Relaxed point defects in RbCu2TaSe2Te2 (Ama2)

Each is one defect in a periodic cell, named by the atoms that it adds and removes. Nearby atoms may have rearranged, and its site needn't be the most stable one. Unless it was free, the lattice is the bulk crystal's, which may come from another functional.

Rb in place of one Te atom (Cu12Rb7Se12Ta6Te11, charge +2, atomic moments summing to 0.7 μB), loosely relaxed in r2SCAN+rVV10:
48
Lattice="-8.0594 0 5.8209 0 9.6513 -2.9104 -8.0594 0 -11.6417" pbc="T T T"
Cu -8.203 9.454 -13.498
Te -8.233 7.79 -11.589
Se -9.353 3.79 -11.448
Ta -10.098 1.816 -10.381
Cu -6.058 7.701 -10.184
Te -12.268 2.143 -8.968
Se -6.131 5.663 -8.794
Rb -10.298 5.989 -8.774
Se -14.164 5.762 -8.695
Se -5.977 9.613 -8.644
Rb -7.478 2.025 -7.855
Ta -6.07 7.556 -7.323
Ta -14.115 7.691 -7.295
Cu -10.639 1.907 -7.118
Se -10.079 3.925 -5.982
Rb -13.816 3.769 -5.879
Te -8.239 7.524 -5.86
Se -14.121 0.038 -5.839
Se -10.105 0.011 -5.801
Te -3.944 7.511 -5.781
Te -11.986 7.623 -5.78
Rb -5.355 4.038 -5.669
Cu -8.048 0 -4.403
Cu -12.116 0.067 -4.385
Ta -10.032 2.075 -4.442
Cu -6.122 7.596 -4.396
Cu -3.976 0.009 -4.317
Se -2.165 9.601 -3.158
Te -7.891 2.137 -2.97
Se -6.126 9.563 -2.964
Te -12.145 2.181 -2.89
Se -6.22 5.653 -2.915
Rb -10 5.981 -2.906
Te -4.065 2.162 -2.822
Rb -1.944 5.83 -2.741
Cu -4.121 9.579 -1.618
Cu -9.996 2.04 -1.464
Cu -1.868 2.067 -1.495
Ta -6.135 7.576 -1.515
Cu -8.097 9.611 -1.522
Se -10.095 0.069 0.003
Rb -6.272 3.785 0.015
Se -9.924 4.001 -0.011
Te -3.96 7.537 -0.033
Te -8.234 7.57 0.062
Ta -10.013 2.074 1.41
Cu -6.074 7.695 1.455
Te -7.842 2.046 2.882

Cu in place of one Se atom (Cu13Rb6Se11Ta6Te12, charge +1), loosely relaxed in r2SCAN+rVV10:
48
Lattice="-8.0594 0 5.8209 0 9.6513 -2.9104 -8.0594 0 -11.6417" pbc="T T T"
Te -8.243 7.667 -11.584
Ta -10.08 2.158 -10.254
Cu -7.954 0.193 -10.136
Cu -6.163 7.47 -10.127
Te -7.899 2.492 -8.76
Cu -6.736 5.496 -8.77
Te -12.193 2.081 -8.716
Se -14.198 5.712 -8.724
Rb -10.445 5.954 -8.697
Se -14.062 9.628 -8.679
Se -6.066 9.58 -8.707
Ta -6.131 7.56 -7.416
Cu -3.993 9.527 -7.355
Cu -10.035 2.107 -7.29
Ta -14.152 7.619 -7.285
Cu -12.067 9.627 -7.259
Cu -8.099 9.646 -7.306
Te -3.978 7.303 -5.986
Rb -13.907 3.672 -5.883
Te -8.21 7.465 -5.883
Se -10.079 0.087 -5.824
Se -10.095 4.019 -5.797
Rb -5.914 3.645 -5.691
Te -12.06 7.507 -5.69
Ta -10.082 2.083 -4.398
Cu -6.047 7.548 -4.41
Se -6.003 9.559 -2.962
Te -4.161 1.913 -2.86
Te -12.223 2.11 -2.878
Te -7.952 2.083 -2.872
Se -6 5.636 -2.905
Rb -9.759 5.88 -2.856
Rb -1.995 5.991 -2.898
Cu -2.009 1.991 -1.458
Ta -6.034 7.581 -1.513
Cu -10.095 1.997 -1.442
Se -2.185 4.011 -0.084
Se -10.044 0.006 -0.011
Se -10.146 3.939 0.035
Te -8.174 7.581 0.01
Te -3.923 7.582 0.021
Se -1.908 0.097 0.079
Rb -6.059 3.677 0.052
Cu -8.016 0.005 1.379
Cu -3.988 -0.001 1.381
Ta -10.088 1.999 1.426
Cu -6.06 7.677 1.468
Te -7.932 2.095 2.924

Cu in place of one Se atom (Cu13Rb6Se11Ta6Te12, charge -1), loosely relaxed in r2SCAN+rVV10:
48
Lattice="-8.0594 0 5.8209 0 9.6513 -2.9104 -8.0594 0 -11.6417" pbc="T T T"
Cu -8.158 9.567 -13.197
Te -8.382 7.338 -11.88
Ta -10.085 2.037 -10.231
Cu -6.849 7.841 -9.913
Se -10.285 9.645 -8.754
Te -7.934 1.967 -8.701
Te -12.222 2.074 -8.72
Se -5.952 5.786 -8.705
Se -14.153 9.626 -8.695
Se -13.707 5.712 -8.621
Rb -10.029 6.029 -8.615
Cu -8.007 9.336 -7.944
Cu -3.945 9.647 -7.368
Cu -10.096 1.971 -7.293
Ta -14.121 7.635 -7.258
Ta -5.969 7.775 -7.332
Cu -5.723 0.032 -6.016
Se -10.114 3.938 -5.826
Rb -6.35 3.94 -5.84
Te -8.188 7.498 -5.813
Rb -14.034 3.737 -5.661
Te -3.831 7.605 -5.682
Te -12.402 7.948 -5.337
Ta -10.08 1.987 -4.434
Cu -6.048 7.567 -4.385
Cu -12.218 0.11 -4.265
Te -7.789 1.759 -3.227
Te -4.065 2.233 -3.13
Rb -2.342 5.801 -2.968
Se -6.151 5.628 -2.875
Rb -10.136 6.051 -2.871
Se -6.061 9.55 -2.879
Te -12.077 2.206 -2.722
Cu -9.769 1.898 -1.535
Cu -2.053 2.065 -1.496
Ta -6.068 7.552 -1.463
Cu -4.048 9.628 -1.505
Cu -7.992 9.631 -1.367
Se -9.579 3.922 -0.161
Se -2.082 0.069 -0.048
Rb -5.971 3.643 0.046
Se -2.061 3.978 0.026
Te -3.903 7.526 0.003
Se -9.941 0.036 0.056
Te -8.139 7.525 0.143
Ta -9.863 2.096 1.36
Cu -5.961 7.629 1.517
Te -7.859 2.097 3.048

Cu in place of one Se atom (Cu13Rb6Se11Ta6Te12, charge -3), loosely relaxed in r2SCAN+rVV10:
48
Lattice="-8.0594 0 5.8209 0 9.6513 -2.9104 -8.0594 0 -11.6417" pbc="T T T"
Cu -8.098 9.643 -13.117
Te -8.196 7.553 -11.614
Ta -10.064 2.082 -10.221
Cu -6.041 7.663 -10.193
Te -12.255 2.149 -8.777
Se -14.234 5.604 -8.846
Se -5.997 5.653 -8.718
Se -14.161 9.58 -8.736
Te -7.989 2.066 -8.597
Rb -9.799 5.981 -8.626
Ta -6.03 7.829 -7.498
Ta -14.182 7.511 -7.395
Cu -12.143 9.57 -7.347
Cu -10.189 2.001 -7.24
Cu -5.925 0.113 -6.097
Te -12.046 7.458 -5.901
Se -10.095 0.034 -5.81
Se -10.434 3.94 -5.76
Rb -6.122 3.943 -5.774
Te -8.177 7.525 -5.782
Te -3.892 7.566 -5.785
Rb -14.125 3.705 -5.668
Cu -7.938 0.005 -4.634
Cu -4.085 0.021 -4.533
Cu -6.036 7.597 -4.396
Ta -10.269 2.004 -4.341
Te -7.962 2.083 -3.092
Te -4.155 2.111 -2.996
Se -5.942 5.674 -2.871
Rb -2.147 5.995 -2.912
Rb -10.287 6.073 -2.924
Se -6.019 9.595 -2.932
Te -12.326 1.859 -2.668
Cu -10.003 2.037 -1.485
Cu -2.041 2.066 -1.485
Ta -6.021 7.61 -1.497
Rb -6.236 3.603 -0.068
Se -9.959 4.011 -0.05
Se -10.045 0.097 0.013
Se -2.016 0.083 -0.015
Se -1.958 4.014 0.004
Te -8.204 7.552 -0.044
Te -3.903 7.606 0.061
Cu -8.028 0.033 1.396
Cu -4.018 0.017 1.395
Ta -10.011 2.101 1.407
Cu -6.097 7.631 1.409
Te -7.892 2.089 2.979

Cu in place of one Se atom (Cu13Rb6Se11Ta6Te12, charge -2, atomic moments summing to 0.6 μB), loosely relaxed in r2SCAN+rVV10:
48
Lattice="-8.0594 0 5.8209 0 9.6513 -2.9104 -8.0594 0 -11.6417" pbc="T T T"
Te -8.235 7.563 -11.629
Cu -8.104 0.014 -10.209
Ta -10.087 2.095 -10.234
Cu -6.098 7.671 -10.202
Te -12.266 2.15 -8.778
Se -14.249 5.627 -8.797
Se -5.995 5.733 -8.711
Se -14.171 9.59 -8.723
Te -7.996 2.094 -8.624
Rb -9.793 5.978 -8.622
Cu -8.029 9.578 -7.568
Cu -4.031 9.627 -7.486
Ta -14.192 7.541 -7.36
Ta -6.033 7.828 -7.405
Cu -10.193 2.014 -7.267
Cu -12.157 9.585 -7.329
Cu -5.965 0.107 -6.021
Te -12.055 7.47 -5.874
Se -10.153 0.03 -5.841
Rb -6.073 3.949 -5.793
Se -10.387 3.951 -5.78
Te -3.869 7.58 -5.753
Rb -14.107 3.715 -5.669
Te -8.192 7.532 -5.741
Ta -10.238 2.007 -4.382
Cu -6.027 7.596 -4.387
Te -7.943 2.039 -3.125
Te -4.146 2.087 -3.045
Se -5.964 5.667 -2.874
Rb -2.139 5.972 -2.915
Rb -10.246 6.064 -2.904
Se -6.014 9.593 -2.914
Te -12.29 1.909 -2.707
Cu -9.977 2.008 -1.513
Cu -2.056 2.054 -1.498
Ta -6.024 7.601 -1.489
Rb -6.198 3.619 -0.058
Se -9.925 3.988 -0.081
Se -10.009 0.076 -0.014
Se -2.028 0.09 -0.009
Se -2.001 4.012 -0.018
Te -8.196 7.557 -0.022
Te -3.909 7.588 0.068
Cu -8.023 0.022 1.406
Cu -4.02 0.011 1.414
Ta -9.995 2.084 1.377
Cu -6.091 7.631 1.437
Te -7.905 2.09 2.976

Cu in place of one Te atom (Cu13Rb6Se12Ta6Te11, charge +1), loosely relaxed in r2SCAN+rVV10:
48
Lattice="-8.0594 0 5.8209 0 9.6513 -2.9104 -8.0594 0 -11.6417" pbc="T T T"
Cu -8.082 9.465 -13.364
Te -8.116 7.594 -11.558
Se -9.297 3.785 -11.362
Ta -9.993 1.839 -10.166
Cu -5.917 7.715 -10.189
Te -12.22 2.268 -8.897
Se -5.898 5.723 -8.778
Rb -10.191 5.962 -8.756
Se -14.098 9.645 -8.759
Se -14.063 5.722 -8.696
Cu -8.837 0.457 -8.271
Cu -10.164 2.145 -7.304
Ta -5.978 7.629 -7.333
Ta -14.019 7.655 -7.312
Se -9.976 0.102 -5.895
Se -10.047 4.03 -5.892
Te -8.155 7.547 -5.872
Se -5.972 0.023 -5.793
Rb -13.857 3.703 -5.797
Rb -5.986 3.737 -5.811
Te -3.887 7.614 -5.757
Te -11.867 7.665 -5.825
Cu -12.047 0.065 -4.483
Cu -8.008 0.033 -4.424
Ta -10.027 2.111 -4.449
Cu -6.057 7.665 -4.385
Cu -4.018 0.103 -4.299
Te -12.192 2.123 -2.941
Te -7.923 2.13 -2.915
Se -6.085 5.699 -2.938
Rb -10.056 6.028 -2.875
Se -6.091 9.619 -2.913
Te -4.073 2.232 -2.77
Rb -2.095 5.837 -2.734
Cu -10.071 2.043 -1.464
Ta -6.078 7.608 -1.508
Cu -1.86 2.084 -1.41
Se -2.099 0.012 -0.108
Se -10.105 0.107 0.048
Rb -6.339 3.82 0.017
Se -10.104 4.022 -0.023
Te -8.196 7.565 0.049
Te -3.915 7.597 0.002
Cu -8.085 0.006 1.423
Cu -4.096 0.032 1.379
Ta -10.057 2.126 1.433
Cu -6.049 7.657 1.454
Te -7.873 2.124 2.889

Cu in place of one Te atom (Cu13Rb6Se12Ta6Te11, charge -1), loosely relaxed in r2SCAN+rVV10:
48
Lattice="-8.0594 0 5.8209 0 9.6513 -2.9104 -8.0594 0 -11.6417" pbc="T T T"
Te -8.142 7.906 -11.651
Se -9.723 3.849 -11.497
Cu -7.841 0.204 -10.422
Cu -6.031 7.722 -10.205
Ta -9.853 1.883 -10.099
Se -6.116 5.72 -8.79
Se -13.966 9.525 -8.836
Cu -7.841 1.813 -8.69
Te -12.156 2.084 -8.668
Se -14.229 5.61 -8.695
Rb -10.02 5.884 -8.725
Cu -9.806 2.194 -7.373
Ta -14.087 7.582 -7.351
Cu -12.012 9.601 -7.372
Ta -6.067 7.615 -7.332
Se -9.995 0.175 -5.867
Se -6.038 0.015 -5.771
Rb -14.133 3.556 -5.79
Rb -6.288 3.693 -5.816
Se -10.024 4.023 -5.784
Te -11.949 7.508 -5.828
Te -3.931 7.527 -5.804
Te -8.197 7.591 -5.811
Cu -8.07 0.073 -4.374
Ta -10.147 2.104 -4.377
Cu -6.06 7.632 -4.376
Cu -4.057 0.023 -4.328
Te -12.368 2.035 -2.913
Se -6.11 5.645 -2.948
Rb -10.062 5.969 -2.856
Se -6.038 9.586 -2.892
Se -2.058 9.606 -2.942
Te -8.031 2.144 -2.809
Te -4.16 2.13 -2.816
Rb -1.853 5.914 -2.761
Ta -6.053 7.558 -1.52
Cu -8.081 9.641 -1.521
Cu -10.227 2.027 -1.445
Cu -1.99 1.963 -1.397
Se -10.141 0.068 0.036
Se -10.205 3.997 0.013
Te -8.18 7.546 0.011
Te -3.894 7.465 -0.038
Rb -5.888 3.669 0.102
Cu -4.022 0.025 1.422
Ta -10.119 2.081 1.437
Cu -6.016 7.511 1.419
Te -7.951 2.085 2.896

Cu in place of one Te atom (Cu13Rb6Se12Ta6Te11, charge +2, atomic moments summing to 0.7 μB), loosely relaxed in r2SCAN+rVV10:
48
Lattice="-8.0594 0 5.8209 0 9.6513 -2.9104 -8.0594 0 -11.6417" pbc="T T T"
Cu -8.122 9.439 -13.361
Te -8.114 7.564 -11.572
Se -9.243 3.754 -11.332
Ta -9.953 1.811 -10.16
Cu -5.915 7.732 -10.198
Te -12.218 2.297 -8.957
Se -5.88 5.733 -8.805
Rb -10.185 5.973 -8.755
Se -14.026 5.75 -8.699
Cu -8.966 0.315 -8.205
Cu -10.285 2.096 -7.29
Ta -5.976 7.625 -7.34
Ta -13.997 7.674 -7.314
Se -9.989 0.081 -5.895
Se -10.07 4.004 -5.918
Te -8.147 7.525 -5.866
Se -14.119 0.02 -5.834
Se -5.981 0.027 -5.79
Rb -13.818 3.725 -5.812
Rb -5.916 3.77 -5.796
Te -3.883 7.611 -5.766
Te -11.857 7.703 -5.825
Cu -12.057 0.1 -4.483
Cu -8.011 0.012 -4.42
Ta -10.008 2.11 -4.444
Cu -6.044 7.668 -4.384
Cu -4.018 0.101 -4.305
Te -12.157 2.145 -2.93
Te -7.895 2.116 -2.934
Se -6.068 5.712 -2.929
Rb -10.046 6.038 -2.874
Se -6.095 9.629 -2.912
Rb -2.15 5.826 -2.753
Te -4.061 2.215 -2.749
Cu -10.028 2.042 -1.465
Ta -6.079 7.621 -1.503
Cu -1.85 2.09 -1.39
Se -2.118 0.011 -0.121
Se -10.102 0.108 0.047
Rb -6.385 3.844 0.003
Se -10.104 4.016 -0.03
Te -3.92 7.627 0.012
Te -8.202 7.567 0.051
Cu -8.088 0.012 1.428
Cu -4.097 0.047 1.369
Ta -10.054 2.126 1.432
Cu -6.06 7.683 1.458
Te -7.867 2.127 2.896

Cu in place of one Ta atom (Cu13Rb6Se12Ta5Te12, charge -4), loosely relaxed in r2SCAN+rVV10:
48
Lattice="-8.0594 0 5.8209 0 9.6513 -2.9104 -8.0594 0 -11.6417" pbc="T T T"
Te -8.172 7.591 -11.624
Cu -8.078 0.015 -10.254
Ta -10.075 2.106 -10.238
Cu -6.017 7.697 -10.122
Se -14.281 5.646 -8.8
Se -6.003 5.692 -8.768
Se -14.124 9.622 -8.763
Te -12.218 2.14 -8.707
Te -7.937 2.115 -8.727
Se -10.028 9.637 -8.729
Rb -9.418 5.987 -8.568
Ta -14.164 7.58 -7.383
Cu -12.081 9.586 -7.381
Cu -10.071 1.962 -7.28
Cu -7.955 9.468 -7.297
Cu -4.134 9.566 -7.349
Cu -6.048 7.669 -7.223
Se -6.061 0.102 -5.895
Rb -6.089 4.059 -5.853
Te -12.02 7.457 -5.927
Se -10.145 3.93 -5.812
Rb -13.978 3.817 -5.689
Te -3.801 7.569 -5.726
Te -8.254 7.507 -5.597
Ta -10.072 1.986 -4.414
Cu -5.991 7.592 -4.42
Te -7.911 2.029 -2.956
Te -12.195 1.983 -2.869
Te -4.173 2.086 -2.932
Rb -10.567 6.005 -2.871
Rb -2.164 5.993 -2.922
Se -6.028 9.575 -2.903
Se -5.852 5.636 -2.841
Cu -10.013 1.958 -1.47
Cu -2.05 2.062 -1.474
Ta -5.989 7.58 -1.489
Cu -8.063 9.613 -1.519
Te -8.197 7.473 -0.059
Se -10.089 0.02 0.016
Se -2.047 0.094 0
Rb -6.198 3.61 0.007
Se -10.02 3.935 -0.027
Se -2.015 4.034 -0.013
Te -3.878 7.605 0.101
Cu -4.041 0.031 1.442
Ta -10.086 2.017 1.406
Cu -6.1 7.645 1.417
Te -7.935 2.045 2.947

Cu in place of one Ta atom (Cu13Rb6Se12Ta5Te12, charge -3, atomic moments summing to 0.7 μB), loosely relaxed in r2SCAN+rVV10:
48
Lattice="-8.0594 0 5.8209 0 9.6513 -2.9104 -8.0594 0 -11.6417" pbc="T T T"
Te -8.176 7.603 -11.623
Cu -8.075 0.023 -10.247
Ta -10.086 2.107 -10.24
Cu -6.018 7.683 -10.15
Se -14.271 5.658 -8.764
Se -6.088 5.697 -8.761
Te -12.221 2.142 -8.698
Te -7.944 2.134 -8.74
Se -14.118 9.615 -8.747
Se -10.02 9.647 -8.74
Rb -9.545 5.95 -8.627
Ta -14.147 7.591 -7.352
Cu -12.064 9.593 -7.377
Cu -4.097 9.561 -7.374
Cu -10.067 1.977 -7.284
Cu -6.016 7.715 -7.325
Cu -7.947 9.505 -7.324
Se -6.046 0.113 -5.912
Rb -6.02 3.984 -5.856
Te -11.995 7.484 -5.889
Se -10.114 3.937 -5.809
Te -8.124 7.46 -5.754
Rb -14 3.817 -5.69
Te -3.876 7.57 -5.721
Ta -10.048 1.993 -4.418
Cu -6.019 7.609 -4.337
Te -12.181 2.004 -2.889
Te -7.896 2.024 -2.942
Te -4.17 2.074 -2.941
Rb -2.15 6 -2.914
Se -6.029 9.58 -2.87
Se -5.897 5.637 -2.829
Rb -10.599 5.963 -2.846
Cu -10.013 1.95 -1.475
Cu -2.058 2.051 -1.473
Ta -6.007 7.574 -1.461
Cu -8.06 9.618 -1.497
Se -10.071 0.005 0.009
Se -2.051 0.089 0.013
Rb -6.18 3.636 0.03
Se -10.023 3.928 -0.031
Se -2.045 4.027 -0.025
Te -8.209 7.492 -0.025
Te -3.886 7.582 0.106
Ta -10.081 2.012 1.401
Cu -6.097 7.638 1.439
Cu -4.038 0.019 1.468
Te -7.943 2.057 2.955

Ta in place of one Se atom (Cu12Rb6Se11Ta7Te12, charge +1, atomic moments summing to 1.3 μB), loosely relaxed in r2SCAN+rVV10:
48
Lattice="-8.0594 0 5.8209 0 9.6513 -2.9104 -8.0594 0 -11.6417" pbc="T T T"
Se -9.786 3.936 -11.512
Te -8.154 7.706 -11.322
Cu -6.094 6.816 -10.252
Cu -7.967 0.018 -10.085
Ta -9.966 2.037 -10.083
Ta -6.057 9.416 -10.101
Te -12.227 2.191 -8.775
Se -14.122 9.569 -8.68
Se -14.14 5.664 -8.598
Se -5.952 5.343 -8.521
Rb -10.158 5.921 -8.547
Te -7.903 1.985 -8.334
Ta -6.034 7.672 -7.686
Cu -10.239 2.039 -7.175
Ta -14.138 7.6 -7.218
Cu -12.183 9.625 -7.234
Te -8.119 7.732 -6.043
Te -3.977 7.756 -6.023
Se -10.177 0.067 -5.746
Rb -14.131 3.49 -5.667
Se -10.457 3.955 -5.677
Rb -5.839 3.863 -5.599
Te -12.056 7.684 -5.521
Cu -7.735 0.131 -4.897
Cu -4.329 0.125 -4.874
Cu -6.052 7.774 -4.466
Ta -10.215 2.015 -4.3
Te -7.909 2.115 -3.093
Se -6.021 5.794 -2.977
Te -4.108 2.059 -2.905
Rb -2.218 5.941 -2.891
Rb -9.888 6.019 -2.88
Te -12.287 1.928 -2.586
Cu -9.936 2.01 -1.454
Ta -6.027 7.652 -1.493
Cu -1.961 1.995 -1.377
Se -6.016 0.02 0.028
Se -10.035 0.089 0.012
Rb -6.212 3.764 -0.018
Se -10.005 3.992 -0.031
Te -8.159 7.556 0.045
Se -1.926 0.049 0.143
Te -3.903 7.555 0.064
Ta -10.028 2.08 1.42
Cu -8.037 0.019 1.45
Cu -4.006 0.03 1.464
Cu -6.048 7.583 1.517
Te -7.913 2.108 2.964

Ta in place of one Se atom (Cu12Rb6Se11Ta7Te12, charge +3, atomic moments summing to 1.3 μB), loosely relaxed in r2SCAN+rVV10:
48
Lattice="-8.0594 0 5.8209 0 9.6513 -2.9104 -8.0594 0 -11.6417" pbc="T T T"
Cu -8.013 9.579 -13.078
Te -8.325 7.379 -11.753
Se -9.695 3.95 -11.556
Ta -9.928 2.025 -10.204
Cu -6.216 7.466 -10.202
Ta -7.948 9.342 -9.805
Te -12.108 2.174 -8.785
Se -6.62 5.534 -8.734
Se -14.056 5.704 -8.73
Rb -10.37 5.891 -8.665
Se -14.065 9.604 -8.664
Te -7.759 1.944 -8.508
Ta -6.456 7.576 -7.539
Cu -10.039 1.962 -7.268
Ta -14.062 7.58 -7.304
Cu -8.177 9.608 -7.241
Te -4.161 7.535 -6.204
Se -10.124 3.966 -5.865
Se -10.261 0.001 -5.818
Rb -13.952 3.654 -5.79
Rb -5.719 3.833 -5.73
Te -8.31 7.507 -5.716
Te -12.068 7.597 -5.578
Cu -6.055 7.701 -4.452
Ta -10.058 2.1 -4.412
Cu -12.197 0.043 -4.183
Cu -3.595 0.128 -4.18
Te -7.847 2.089 -3.012
Se -6.054 5.749 -2.974
Rb -2.339 6.001 -3.025
Te -12.112 2.195 -2.81
Te -3.962 2.213 -2.829
Rb -9.87 5.99 -2.839
Cu -9.925 2.074 -1.459
Ta -6.036 7.66 -1.536
Cu -1.778 2.059 -1.448
Se -9.887 4.068 -0.069
Se -5.95 0.009 -0.047
Se -9.917 0.14 0.024
Se -1.908 0.07 -0.002
Rb -6.096 3.797 -0.027
Te -3.912 7.586 0.006
Te -8.166 7.661 0.015
Cu -3.957 0.034 1.378
Cu -7.924 0.105 1.421
Ta -9.891 2.186 1.405
Cu -6.045 7.673 1.452
Te -7.739 2.196 2.91

Ta in place of one Se atom (Cu12Rb6Se11Ta7Te12, charge +5), loosely relaxed in r2SCAN+rVV10:
48
Lattice="-8.0594 0 5.8209 0 9.6513 -2.9104 -8.0594 0 -11.6417" pbc="T T T"
Cu -8.041 9.6 -13.01
Te -8.402 7.455 -11.572
Se -9.533 3.944 -11.53
Ta -9.885 2.033 -10.188
Cu -6.168 7.564 -10.191
Ta -7.98 9.377 -9.696
Te -12.09 2.221 -8.819
Se -6.312 5.564 -8.773
Se -10.319 9.547 -8.83
Se -14.317 5.708 -8.708
Rb -10.482 5.791 -8.684
Se -14.116 9.583 -8.651
Te -7.7 1.921 -8.408
Ta -6.412 7.584 -7.549
Cu -10.037 1.92 -7.29
Ta -14.172 7.575 -7.28
Cu -12.196 9.613 -7.156
Cu -8.168 9.535 -7.071
Te -4.194 7.743 -6.107
Se -10.179 3.887 -5.855
Rb -13.892 3.609 -5.791
Rb -5.536 3.924 -5.773
Te -8.308 7.306 -5.776
Te -12.072 7.486 -5.701
Ta -10.038 1.999 -4.458
Cu -6.151 7.767 -4.437
Cu -3.7 0.289 -4.207
Te -7.79 2.132 -3.107
Se -6.123 5.792 -3.025
Rb -2.276 6.021 -3.03
Rb -10.092 6.021 -2.852
Te -12.054 2.051 -2.801
Te -3.902 2.367 -2.813
Cu -9.823 2.001 -1.511
Ta -6.059 7.672 -1.545
Cu -1.732 2.082 -1.422
Se -9.735 4.028 -0.167
Se -5.954 0.04 -0.026
Se -1.913 0.081 0.018
Rb -6.057 3.83 -0.041
Te -8.202 7.648 -0.036
Te -3.964 7.598 0.03
Se -9.974 0.137 0.053
Cu -7.953 0.099 1.395
Cu -3.957 0.052 1.398
Ta -9.854 2.216 1.383
Cu -6.122 7.658 1.471
Te -7.717 2.165 2.893

Ta in place of one Se atom (Cu12Rb6Se11Ta7Te12, charge -1), loosely relaxed in r2SCAN+rVV10:
48
Lattice="-8.0594 0 5.8209 0 9.6513 -2.9104 -8.0594 0 -11.6417" pbc="T T T"
Te -8.165 7.813 -11.318
Cu -6.128 6.834 -10.256
Cu -8.015 0.07 -10.123
Ta -10.016 2.083 -10.118
Ta -6.088 9.396 -9.919
Te -12.301 2.22 -8.82
Se -14.164 9.59 -8.696
Se -14.227 5.658 -8.621
Se -6.354 5.398 -8.511
Rb -9.988 5.979 -8.511
Te -8.014 2.018 -8.341
Cu -4.2 9.63 -7.922
Ta -6.114 7.771 -7.698
Cu -10.344 2.073 -7.201
Ta -14.181 7.61 -7.233
Te -3.936 7.598 -6.083
Te -8.145 7.835 -5.91
Se -10.292 0.098 -5.756
Se -10.622 3.997 -5.712
Rb -5.611 4.008 -5.662
Rb -14.193 3.513 -5.636
Te -12.123 7.726 -5.496
Cu -7.906 0.097 -4.998
Cu -5.983 7.694 -4.479
Cu -12.264 0.005 -4.287
Ta -10.322 2.063 -4.329
Te -7.931 2.205 -3.259
Te -4.124 1.963 -3.013
Rb -9.771 6.045 -2.986
Se -5.967 5.754 -2.927
Rb -2.135 6.019 -2.907
Se -5.962 9.631 -2.925
Te -12.308 1.945 -2.543
Cu -9.885 2.061 -1.515
Ta -5.995 7.645 -1.49
Cu -2.013 2.013 -1.438
Se -9.922 0.106 -0.065
Rb -6.207 3.71 -0.042
Se -9.925 4.009 -0.038
Te -8.149 7.589 0.017
Se -1.973 0.087 0.108
Se -1.809 3.975 0.06
Te -3.889 7.57 0.084
Cu -7.97 0.037 1.404
Ta -9.989 2.064 1.378
Cu -4.017 0.041 1.466
Cu -6.051 7.589 1.513
Te -7.907 2.1 2.969

Ta in place of one Se atom (Cu12Rb6Se11Ta7Te12, charge -3), loosely relaxed in r2SCAN+rVV10:
48
Lattice="-8.0594 0 5.8209 0 9.6513 -2.9104 -8.0594 0 -11.6417" pbc="T T T"
Te -8.186 7.734 -11.544
Ta -9.953 2.08 -10.222
Cu -6.029 7.173 -10.194
Cu -8.064 0.23 -10.039
Ta -5.963 5.004 -8.893
Te -7.886 3.025 -8.784
Se -14.268 5.826 -8.786
Te -12.143 2.13 -8.683
Rb -10.084 6.051 -8.678
Se -6.074 9.352 -8.703
Ta -6.041 7.071 -7.463
Cu -9.922 2.089 -7.294
Ta -14.178 7.744 -7.32
Cu -4.104 9.416 -7.303
Cu -8.018 9.503 -7.257
Rb -14.284 3.651 -6.186
Te -12.013 7.677 -5.862
Se -14.207 0.138 -5.765
Se -10.058 0.098 -5.789
Se -9.874 3.991 -5.752
Te -8.18 7.349 -5.787
Te -3.911 7.319 -5.786
Rb -6.087 3.478 -5.481
Cu -12.171 0.223 -4.414
Ta -10.03 2.078 -4.357
Cu -6.037 7.515 -4.358
Te -12.284 2.507 -2.978
Se -10.187 9.642 -2.968
Rb -10.068 5.986 -2.86
Rb -1.991 6.059 -2.854
Se -6.067 9.539 -2.947
Te -4.215 1.833 -2.826
Se -6.007 5.602 -2.789
Te -7.953 1.917 -2.737
Cu -8.135 9.616 -1.612
Cu -10.203 2.027 -1.47
Cu -2.035 1.975 -1.474
Ta -6.063 7.59 -1.471
Se -1.963 3.997 -0.125
Se -2.049 0.041 0.007
Se -10.338 3.926 0.048
Te -8.231 7.589 0.001
Rb -5.755 3.669 0.08
Te -3.944 7.649 0.075
Cu -4.065 0.058 1.384
Ta -10.215 1.964 1.392
Cu -6.122 7.828 1.46
Te -7.991 2.095 2.773

Ta in place of one Se atom (Cu12Rb6Se11Ta7Te12, charge +2, atomic moments summing to 0.7 μB), loosely relaxed in r2SCAN+rVV10:
48
Lattice="-8.0594 0 5.8209 0 9.6513 -2.9104 -8.0594 0 -11.6417" pbc="T T T"
Cu -8.016 9.569 -13.08
Te -8.297 7.371 -11.743
Se -9.734 3.955 -11.56
Ta -9.936 2.028 -10.201
Cu -6.21 7.504 -10.188
Ta -7.909 9.346 -9.774
Te -12.116 2.168 -8.778
Se -14.056 5.694 -8.761
Se -6.575 5.495 -8.735
Se -14.059 9.601 -8.66
Se -10.239 9.644 -8.716
Rb -10.312 5.901 -8.648
Te -7.779 1.956 -8.525
Ta -6.454 7.589 -7.585
Cu -10.051 1.956 -7.26
Ta -14.062 7.56 -7.313
Cu -8.075 9.641 -7.265
Cu -12.173 9.65 -7.089
Te -4.164 7.526 -6.211
Rb -13.952 3.669 -5.779
Se -10.133 3.953 -5.84
Rb -5.823 3.816 -5.732
Te -8.319 7.54 -5.73
Te -12.065 7.532 -5.61
Cu -6.062 7.7 -4.464
Ta -10.055 2.077 -4.393
Cu -3.591 0.122 -4.173
Te -7.865 2.115 -2.974
Se -6.027 5.748 -2.966
Rb -2.326 6.027 -3.014
Rb -9.862 5.988 -2.862
Te -12.132 2.156 -2.803
Te -3.976 2.208 -2.828
Cu -9.947 2.104 -1.451
Ta -6.028 7.662 -1.539
Cu -1.79 2.059 -1.448
Se -5.951 0.008 -0.055
Se -1.909 0.07 -0.001
Se -9.922 0.159 0.022
Rb -6.103 3.792 -0.026
Se -9.935 4.092 -0.049
Te -3.909 7.588 0.005
Te -8.166 7.665 0.004
Cu -3.96 0.037 1.378
Cu -7.924 0.113 1.413
Ta -9.907 2.198 1.408
Cu -6.045 7.683 1.444
Te -7.752 2.207 2.907
